Relaxed structures: amorphous Zn44Ga27W20Si9 oxide

A learned potential made each cell by melting and quenching, and DFT then relaxed it at 0 K.

A cell of the glass, with its volume free (Ga10O62Si3W8Zn17), relaxed in r2SCAN+rVV10:
100
Lattice="10.9821 0 0 0 10.9821 0 0 0 10.9821" pbc="T T T"
O 2.617 0.029 0.011
Ga 0.802 3.148 0.049
O 6.962 2.639 0.146
W 5.715 9.109 0.298
O 10.48 0.284 0.373
O 3.992 8.782 0.393
O 10.838 6.168 0.465
O 1.039 9.008 0.722
O 4.356 2.583 0.967
O 5.285 5.183 0.98
Ga 1.27 7.163 0.954
Zn 4.122 0.72 1.138
O 5.861 10.663 1.127
Zn 3.343 4.337 1.176
O 6.51 7.842 1.325
Ga 5.938 3.348 1.493
O 8.931 3.257 1.837
O 0.796 2.852 1.899
Zn 1.596 10.494 1.866
O 2.394 6.896 2.315
Ga 6.091 6.008 2.512
O 3.353 10.885 2.727
W 10.332 3.436 2.868
O 8.425 9.944 2.865
O 6.522 4.149 3.012
O 3.259 4.556 3.104
Zn 6.886 8.827 3.128
O 0.195 10.73 3.13
O 10.385 5.146 3.36
Si 3.178 6.165 3.511
O 4.732 6.703 3.558
O 7.35 6.931 3.593
W 9.839 9.897 3.947
O 5.601 10.048 3.95
Si 4.362 0.172 3.981
O 4.772 1.774 3.993
Zn 9.238 6.445 4.163
O 10.146 8.158 4.157
O 10.104 2.427 4.285
Zn 3.142 3.047 4.26
Zn 6.269 2.98 4.539
O 2.001 1.484 4.56
O 2.488 6.418 4.953
Zn 6.338 6.402 5.295
O 5.401 4.62 5.546
O 3.711 10.725 5.457
O 9.316 10.733 5.451
Zn 5.127 9.194 5.624
O 2.091 3.975 5.656
O 7.432 2.222 5.808
O 1.064 9.971 5.766
Zn 9.644 1.579 5.936
O 8.307 6.099 5.894
W 1.857 0.551 6.059
O 10.885 5.915 6.105
W 1.614 5.514 6.459
O 5.374 7.561 6.453
O 0.539 1.482 6.858
O 10.037 8.366 7.016
O 4.34 2.659 7.085
O 5.989 10.192 7.211
Si 7.705 2.81 7.288
W 4.99 4.236 7.297
W 9.259 6.81 7.33
Zn 0.913 8.785 7.33
O 9.307 2.883 7.384
O 1.979 7.212 7.413
O 6.92 4.219 7.575
O 3.683 5.474 7.592
O 2.818 0.485 7.728
O 1.212 4.623 8.046
Zn 6.134 8.129 8.119
Ga 4.467 10.612 8.09
Zn 0.008 3.027 8.317
O 7.861 7.377 8.272
Zn 7.46 10.799 8.292
O 7.092 1.776 8.432
O 10.062 6.042 8.742
Ga 3.428 7.138 8.671
O 3.568 9.103 8.717
O 9.218 10.714 8.907
O 0.822 9.646 9.13
O 5.175 4.046 9.326
O 4.607 0.97 9.479
Ga 2.705 1.15 9.519
O 5.167 6.984 9.473
O 1.238 2.082 9.584
Ga 5.838 2.322 9.728
Zn 0.832 5.598 9.736
O 6.453 9.486 9.669
O 10.27 3.613 10.132
O 2.192 7.203 10.125
Ga 5.973 5.535 10.241
W 10.272 10.008 10.178
Ga 2.373 9.178 10.295
Zn 9.185 6.699 10.642
O 7.738 5.473 10.665
O 9.296 8.639 10.781
Zn 8.581 3.696 10.867
O 2.048 4.476 10.871

A cell of the glass, with its volume free (Ga10O60Si4W7Zn16), relaxed in r2SCAN+rVV10:
97
Lattice="10.6975 0 0 0 10.6975 0 0 0 10.6975" pbc="T T T"
Ga 8.601 6.493 0.309
Ga 6.185 4.43 0.403
O 1.818 7.867 0.402
O 8.02 4.782 0.473
Ga 1.481 0.564 0.646
O 8.093 1.899 0.632
O 7.832 9.68 0.637
O 5.021 5.834 0.738
O 10.639 10.216 0.7
Ga 9.063 0.421 0.931
O 10.466 6.224 1.045
Ga 0.079 8.269 1.021
O 5.12 8.689 1.128
W 6.126 10.092 1.245
O 3.418 2.6 1.283
Si 2.024 3.352 1.386
O 0.83 2.22 1.655
Zn 8.106 3.373 1.953
O 8.143 7.248 2.036
O 6.134 3.765 2.182
O 2.306 0.143 2.295
O 5.644 0.645 2.478
O 1.782 4.526 2.45
Zn 4.778 2.435 2.644
Zn 10.562 5.31 2.729
Zn 5.169 5.515 2.672
O 9.113 0.818 2.811
O 0.173 8.527 2.841
Ga 10.414 2.127 3.187
O 9.559 3.721 3.18
O 7.118 9.44 3.169
Zn 9.925 9.992 3.583
O 5.922 6.951 3.673
W 7.557 7.628 3.663
O 3.956 4.62 3.86
W 2.427 0.301 4.059
O 3.772 1.532 4.149
Zn 6.75 0.349 4.2
O 1.055 6.109 4.193
O 0.6 0.822 4.261
O 8.49 6.307 4.527
Zn 1.003 8.024 4.503
O 2.694 9.307 4.479
O 6.852 2.259 4.578
W 2.33 4.853 4.59
O 9.078 8.741 4.793
O 1.465 3.325 4.946
O 5.448 10.492 5.573
O 6.916 8.38 5.924
O 2.387 0.709 6.134
W 7.025 2.915 6.238
O 2.814 5.499 6.187
Si 8.383 9.088 6.221
Zn 4.222 1.32 6.275
O 8.291 10.693 6.322
O 8.913 2.606 6.355
O 7.135 4.675 6.418
Zn 8.539 5.992 6.352
O 0.899 8.249 6.368
Zn 1.144 2.173 6.471
O 5.155 2.922 6.628
O 4.158 7.945 6.697
W 5.324 9.284 6.968
Zn 1.518 9.952 7.086
O 0.025 0.708 7.237
O 9.052 8.432 7.56
Ga 3.237 6.613 7.74
W 9.069 1.16 7.806
O 7.085 1.726 7.769
O 9.721 5.941 7.773
O 4.275 10.523 7.827
O 1.146 3.465 7.943
Ga 0.181 7.505 7.928
Zn 10.072 4.197 8.204
Zn 4.737 3.897 8.302
O 6.467 9.154 8.346
O 4.653 5.772 8.564
O 1.589 6.368 8.597
O 3.402 2.523 8.83
O 1.334 9.022 8.782
O 9.369 2.571 8.893
O 8.68 10.642 9.102
Si 1.878 2.865 9.261
Ga 8.119 8.758 9.306
O 3.816 8.037 9.362
Zn 4.028 0.817 9.525
O 5.892 3.371 9.711
O 1.207 1.534 9.807
Zn 6.978 1.855 9.794
Si 2.486 8.793 9.925
Ga 5.241 6.972 9.991
O 7.105 7.242 9.957
O 9.62 7.905 10.146
O 5.686 0.384 10.462
O 1.75 4.002 10.526
Zn 1.307 5.986 10.489
O 2.882 10.263 10.502

A cell of the glass, with its volume free (Ga10O62Si3W8Zn17), relaxed in r2SCAN+rVV10:
100
Lattice="11.0082 0 0 0 11.0082 0 0 0 11.0082" pbc="T T T"
Ga 7.386 5.145 0.118
Ga 9.929 7.009 0.231
O 4.303 4.557 0.291
O 10.867 2.127 0.526
O 8.216 3.636 0.584
O 6.9 9.196 0.768
O 8.001 0.692 1.482
O 6.868 6.186 1.55
O 9.357 8.341 1.486
W 9.104 10.298 1.538
O 4.275 8.614 1.832
Zn 3.406 4.44 1.953
Zn 7.699 2.605 2.086
O 9.924 5.966 2.101
O 1.476 4.518 2.166
W 5.879 9.144 2.327
Zn 10.497 2.021 2.428
O 10.462 10.912 2.497
Zn 8.334 7.094 2.706
O 1.488 7.338 2.673
O 3.714 2.715 2.788
O 6.068 3.644 2.892
W 0.546 5.849 2.877
Ga 5.958 5.646 3.033
O 4.156 5.808 3.131
O 8.048 9.691 3.181
O 5.484 10.665 3.184
Zn 3.357 7.549 3.271
O 9.032 2.667 3.422
O 2.172 10.832 3.409
Ga 2.457 1.598 3.498
O 6.241 7.801 3.458
O 0.828 2.364 3.899
O 7.553 5.627 4.1
W 5.133 2.72 4.235
Zn 3.886 10.458 4.337
Zn 0.674 10.221 4.423
O 0.298 5.62 4.613
O 8.869 7.707 4.719
Si 8.47 9.311 4.716
O 3.956 1.352 4.804
O 6.625 1.867 4.813
O 3.628 8.687 4.872
Zn 8.605 2.721 5.248
O 9.801 10.147 5.192
O 4.815 3.958 5.429
Si 0.674 2.512 5.555
O 1.128 8.701 5.578
O 7.25 9.584 5.716
W 8.004 6.102 5.834
Zn 6.85 0.426 6.04
O 10.356 3.304 6.042
O 1.963 3.412 5.953
O 0.638 0.952 6.057
O 2.835 6.424 6.061
Zn 1.319 5.259 6.208
O 7.748 4.369 6.423
Zn 10.586 8.036 6.498
W 2.81 8.131 6.527
O 6.695 6.951 6.57
O 8.559 1.231 6.706
O 9.546 6.406 6.817
Ga 10.166 0.201 6.88
Zn 3.57 3.656 7.001
Zn 6.177 8.865 7.325
O 3.611 1.785 7.422
O 4.329 8.269 7.44
O 2.552 10.28 7.534
O 5.703 10.848 7.455
Zn 10.097 4.367 7.702
O 10.282 9.545 7.837
O 0.779 5.114 8.007
O 1.546 7.825 7.977
O 6.317 2.303 8.158
Zn 6.914 4.124 8.199
O 4.134 4.904 8.278
Ga 8.434 1.841 8.541
W 2.948 0.673 8.606
Si 5.953 0.816 8.725
O 10.12 0.996 8.717
O 7.383 8.774 8.826
O 8.861 3.596 8.908
Ga 0.753 9.177 9.01
Zn 8.762 9.999 9.217
O 1.77 1.898 9.265
Ga 0.949 6.25 9.415
O 7.408 0.525 9.462
O 4.559 0.607 9.624
O 6.269 5.029 9.675
W 4.342 5.673 9.901
O 1.516 10.569 9.89
O 2.656 6.299 10.098
O 0.104 7.837 10.08
Ga 0.293 0.979 10.179
O 5.174 7.283 10.231
Ga 6.896 7.919 10.332
O 8.286 6.671 10.449
O 10.826 5.412 10.685
Zn 9.983 3.705 10.8
O 9.797 10.367 10.839

A cell of the glass, with its volume free (Ga10O60Si4W7Zn16), relaxed in r2SCAN+rVV10:
97
Lattice="10.6954 0 0 0 10.6954 0 0 0 10.6954" pbc="T T T"
Zn 9.863 5.293 0.07
O 9.472 10.578 0.175
O 6.733 0.112 0.394
O 5.959 5.4 0.423
Ga 7.145 3.905 0.624
O 4.449 0.803 0.675
Ga 1.421 3.302 0.828
O 8.207 2.277 0.856
O 3.255 3.279 0.911
O 1.422 1.474 1.289
Zn 4.388 4.728 1.344
O 3.781 8.871 1.331
O 0.411 4.702 1.356
W 8.552 0.655 1.505
Zn 5.432 9.978 1.736
O 5.941 3.348 2.013
O 8.253 4.758 2.011
O 3.319 5.997 2.236
Zn 3.517 1.895 2.272
O 0.922 9.336 2.503
O 7.956 9.777 2.511
O 9.884 1.034 2.616
Zn 1.499 5.656 2.623
O 8.954 7.384 2.551
Ga 0.991 0.554 2.861
Ga 2.762 9.135 2.875
O 7.224 1.247 3.147
O 2.843 0.262 3.222
W 7.917 6.057 3.174
O 6.192 6.483 3.306
Si 6.24 2.522 3.357
Ga 10.402 8.234 3.356
O 2.088 3.704 3.488
O 5.691 9.61 3.582
Zn 4.302 6.476 3.734
O 4.754 2.03 3.813
O 0.721 6.843 3.959
O 3.316 8.096 4.292
W 7.439 10.016 4.34
O 9.512 9.49 4.399
O 6.784 3.462 4.565
O 0.596 1.056 4.75
O 8.488 5.642 4.791
O 7.368 8.465 5.213
W 2.113 3.912 5.253
O 3.321 5.347 5.344
Zn 4.644 9.155 5.307
O 6.159 0.302 5.531
Ga 4.417 1.36 5.517
O 0.408 4.348 5.486
Zn 1.757 7.482 5.48
O 8.531 0.379 5.701
O 2.779 2.323 5.714
O 0.855 9.178 5.829
W 10.456 10.576 5.784
Si 6.361 3.839 6.093
O 5.827 5.367 6.126
O 3.64 10.544 6.217
Zn 9.44 4.722 6.32
Zn 7.049 6.874 6.396
O 5.272 2.747 6.675
O 5.136 7.843 6.684
Ga 4.148 6.229 6.916
O 7.736 3.742 6.954
Zn 7.138 0.805 7.086
O 8.99 6.462 7.214
O 2.446 7.03 7.23
O 10.514 0.401 7.512
O 2.131 3.955 7.509
O 10.151 3.423 7.814
Zn 3.435 10.548 8.018
Zn 3.921 3.392 8.215
Zn 5.912 8.728 8.3
O 8.248 9.242 8.363
Si 0.865 3.845 8.522
O 4.444 5.275 8.504
O 6.941 7.031 8.548
O 0.036 8.085 8.499
O 5.686 10.631 8.482
Ga 8.47 3.17 8.587
O 7.873 1.429 8.719
W 8.989 7.598 8.657
Ga 1.49 6.929 8.782
Zn 9.349 0.119 8.998
O 3.86 1.619 9.038
O 0.588 5.343 9.161
Ga 5.616 6.237 9.582
O 1.16 2.79 9.722
O 2.855 9.857 9.685
O 4.776 7.972 9.79
O 6.039 2.836 9.933
O 8.362 4.357 9.936
W 5.628 1.117 9.952
O 9.041 7.023 10.335
Zn 2.481 1.042 10.414
O 2.248 7.356 10.374
Si 3.372 8.495 10.474

A cell of the glass, with its volume free (Ga10O62Si3W8Zn17), relaxed in r2SCAN+rVV10:
100
Lattice="10.8321 0 0 0 10.8321 0 0 0 10.8321" pbc="T T T"
W 3.986 9.265 0.095
O 5.407 4.467 0.199
Zn 4.268 2.008 0.388
W 6.84 3.4 0.465
O 8.101 10.236 0.471
O 2.629 2.892 0.561
O 5.707 9.308 0.739
Ga 1.06 1.815 0.835
O 2.367 8.769 0.775
O 10.077 1.03 0.896
O 3.788 0.16 0.95
O 7.46 5.501 1.152
O 1.727 5.949 1.361
Zn 0.844 9.642 1.52
Ga 2.078 4.187 1.768
O 7.764 3.002 2.032
O 9.785 6.808 2.011
O 1.529 0.504 2.15
O 5.03 2.569 2.236
O 0.6 3.115 2.154
Zn 7.006 9.745 2.167
Zn 8.917 1.499 2.353
W 8.13 6.374 2.527
Ga 0.692 6.701 2.678
Ga 3.357 0.275 2.789
O 7.232 7.881 2.761
O 0.698 8.54 3.135
O 3.125 4.378 3.29
O 7.929 0.142 3.384
O 5.749 4.959 3.408
O 5.03 10.322 3.362
Zn 1.034 1.876 3.688
W 4.789 3.567 3.702
O 8.279 5.255 3.939
O 3.168 1.69 3.962
O 4.46 7.408 4.127
O 2.812 9.716 4.144
O 9.648 2.152 4.247
Zn 8.018 3.355 4.198
O 0.687 5.798 4.237
Zn 6.304 0.594 4.465
Si 1.236 9.324 4.494
O 6.304 2.549 4.696
O 0.452 10.726 4.653
Zn 9.394 0.212 4.783
W 4.589 8.974 4.781
Zn 2.148 4.858 5.067
O 6.347 9.296 5.192
O 8.863 7.461 5.329
O 1.362 3.027 5.4
O 4.046 3.551 5.559
Zn 10.648 6.894 5.594
O 1.203 8.304 5.734
Ga 3.171 1.873 5.825
Ga 10.414 2.976 5.805
Zn 7.987 5.799 5.988
O 4.785 0.821 6.211
O 8.997 4.016 6.233
O 6.161 5.115 6.247
Ga 7.878 8.752 6.192
O 8.492 10.472 6.358
O 3.164 5.843 6.49
O 3.949 8.853 6.503
Zn 5.912 2.372 6.76
O 10.356 1.57 7.067
O 0.44 5.791 7.087
Zn 2.459 7.651 7.133
W 4.676 5.01 7.232
O 2.233 1.142 7.275
O 6.954 7.694 7.347
Zn 4.879 10.313 7.644
O 7.574 2.271 7.698
Ga 8.088 0.528 7.94
O 4.703 3.386 8.011
O 8.309 5.647 8.117
O 0.658 9.827 8.08
W 0.722 0.749 8.178
Ga 8.593 3.784 8.161
O 9.241 8.219 8.341
Si 7.975 7.185 8.518
O 6.622 10.39 8.467
O 4.989 6.074 8.586
O 10.414 3.742 8.77
W 0.484 5.326 8.82
O 1.643 7.46 8.876
O 9.487 0.425 9.185
Ga 0.017 8.315 9.235
O 3.866 9.813 9.242
O 2.106 4.918 9.42
O 1.14 1.236 9.85
O 8.031 3.663 10.018
O 10.453 6.421 9.952
O 7.281 7.419 9.966
Zn 6.93 9.35 10.016
Zn 5.79 6.279 10.447
Zn 2.496 6.639 10.522
O 6.127 1.858 10.72
Si 9.512 10.7 10.724
O 4.251 7.394 10.78
O 10.58 9.44 10.752

A cell of the glass, with its volume free (Ga10O60Si4W7Zn16), relaxed in r2SCAN+rVV10:
97
Lattice="10.7753 0 0 0 10.7753 0 0 0 10.7753" pbc="T T T"
O 6.995 0.599 0.016
Ga 2.494 1.134 0.403
O 8.751 8.456 0.479
Zn 7.775 3.958 0.655
W 0.786 6.695 0.878
W 5.401 10.771 0.877
O 6.27 8.937 1.025
Zn 8.817 0.801 1.132
O 3.982 9.659 1.238
O 10.653 0.135 1.381
O 8.806 2.728 1.737
O 6.322 4.453 1.747
Si 7.757 8.729 1.707
O 3.417 4.444 1.805
O 10.122 6.045 1.766
O 4.827 6.751 1.998
O 2.067 7.143 2.058
O 2.475 1.039 2.255
O 5.518 0.826 2.449
O 8.102 10.144 2.426
W 4.899 4.999 2.64
Zn 3.827 8.316 2.579
O 7.697 7.5 2.79
Ga 0.738 0.745 2.864
O 0.292 2.534 3.167
Si 9.51 2.946 3.214
Ga 9.172 6.445 3.356
Zn 3.624 1.89 3.468
O 9.164 4.481 3.74
O 10.474 7.814 3.769
O 4.564 3.457 3.865
Zn 1.512 7.057 4.008
O 2.701 8.565 4.223
Zn 8.529 10.649 4.196
Zn 5.573 0.04 4.268
O 8.88 1.874 4.298
O 5.207 8.84 4.334
O 0.432 10.368 4.318
O 5.362 5.781 4.357
O 1.92 5.317 4.577
Zn 6.504 7.36 4.599
O 3.737 0.363 4.858
Si 10.626 8.984 4.945
O 8.345 6.448 5.094
O 7.019 0.339 5.345
Zn 5.336 4.198 5.504
O 9.192 9.409 5.625
O 1.997 2.668 5.732
O 7.141 3.574 5.653
Ga 8.591 4.68 5.681
W 3.743 9.048 5.674
Ga 7.748 1.893 5.861
W 1.412 4.332 5.973
O 10.413 4.334 6.081
O 0.644 8.122 6.084
Zn 2.74 1.044 6.382
O 3.825 7.513 6.537
O 6.74 7.831 6.706
O 5.192 9.827 6.766
Zn 8.57 7.183 6.855
O 2.651 9.935 6.959
O 4.635 3.77 7.2
Zn 9.356 10.551 7.273
O 8.702 1.58 7.393
O 2.096 5.09 7.419
O 8.283 5.164 7.54
Ga 0.452 8.316 7.938
W 6.241 8.989 8.039
O 3.156 1.599 8.192
Zn 3.226 6.477 8.244
O 6.061 1.539 8.305
O 7.606 10.08 8.344
O 9.619 7.473 8.373
O 10.755 10.019 8.393
W 4.617 2.579 8.53
O 2.07 7.957 8.679
O 10.209 3.887 8.922
Si 8.7 4.467 8.936
Ga 2.915 9.589 8.885
Ga 7.805 1.424 9.112
O 4.747 9.274 9.239
O 6.735 7.658 9.335
O 7.689 3.298 9.55
Ga 10.772 2.512 9.916
O 4.093 6.29 9.892
Ga 8.52 7.337 9.856
O 9.508 1.19 10.002
O 4.518 3.557 9.991
O 8.518 5.521 10.216
O 2.011 10.485 10.157
Zn 0.062 10.125 10.378
O 1.351 5.448 10.541
O 1.633 2.625 10.571
O 4.349 1.105 10.658
Zn 3.178 4.764 10.683
O 0.378 8.11 10.709
Zn 5.204 7.496 10.77
